Computed properties of Hf5C (R-3m)

This crystal was derived from Sc5C (R-3m; itself a constructed crystal) by replacing Sc by La, then replacing La by Hf.

How was it computed?
Structure relaxed by r2SCAN+D3(BJ) in a DFT program. Also run on that structure: the hybrid HISS. Relaxed separately: the hybrid HSE06+D3(BJ) and rVV10.

Computing times, on virtual CPUs of a shared AMD EPYC server
Method | k-points | One run
r2SCAN+D3(BJ) | 12×12×12 | 3.2 min on 1 CPU
rVV10 | 12×12×12 | 2 min on 1 CPU
r2SCAN+SOC | 12×12×12 | 3.8 min on 6 CPUs
HISS | 10×10×10 | 88 s on 16 CPUs
HSE06+D3(BJ) | 10×10×10 | 80 s on 16 CPUs
One run is the wall time to compute the 6-atom cell from scratch, at fixed geometry with those k-points, plus any analysis of its bands, orbitals and charges, which differs between methods.

The formation energy's elemental references include diamond-cubic C. HSE06+D3(BJ): In tests on layered crystals, this functional made a layer's own lattice about 1% too small, and put the layers about 3% too close. HSE06+D3(BJ) tends to make a metal's bands too wide and its moments too large, so a GGA is often nearer to measurement. HISS tends to make a metal's bands too wide and its moments too large, so a GGA is often nearer to measurement. HISS is a doubly range-separated hybrid on PBE, with exact exchange only at middle range. The density of states is a broadened average over interpolated bands, and can be 20% or more from the value at the Fermi level itself.

What does the calculation predict?
Property | Method and value
Formation energy (eV/atom) | r2SCAN+D3(BJ) gives −0.339, HSE06+D3(BJ) gives −0.316, rVV10 gives −0.271
Volume per atom (Å³) | r2SCAN+D3(BJ) gives 19.30, HSE06+D3(BJ) gives 18.96, rVV10 gives 19.77
Bulk modulus (GPa) | rVV10 gives 120
Density of states at E_F (states/eV per atom) | r2SCAN+D3(BJ) gives 0.88, HSE06+D3(BJ) gives 0.70, rVV10 gives 1.02, HISS gives 0.71
Shear modulus (GPa) | rVV10 gives 58
Debye temperature from elasticity (K) | rVV10 gives 264

It has no band gap in r2SCAN+D3(BJ), and the states at the Fermi level are mainly Hf d. It has none in HISS or HSE06+D3(BJ) either.

What is known of its stability?
At 0 K, r2SCAN+D3(BJ) finds no imaginary vibration at the zone centre.

Where are the atoms?
The crystal is trigonal (R-3m). Its primitive cell in extended XYZ format, in Å:
6
Lattice="3.2186 0 0 -1.6093 -2.7874 0 0 1.8582 -12.9081" pbc="T T T"
C 1.609 0.929 -6.454
Hf 0 0 0
Hf 1.609 -0.929 -5.184
Hf 0 0 -7.724
Hf 1.609 0.929 -10.397
Hf 0 -1.858 -2.511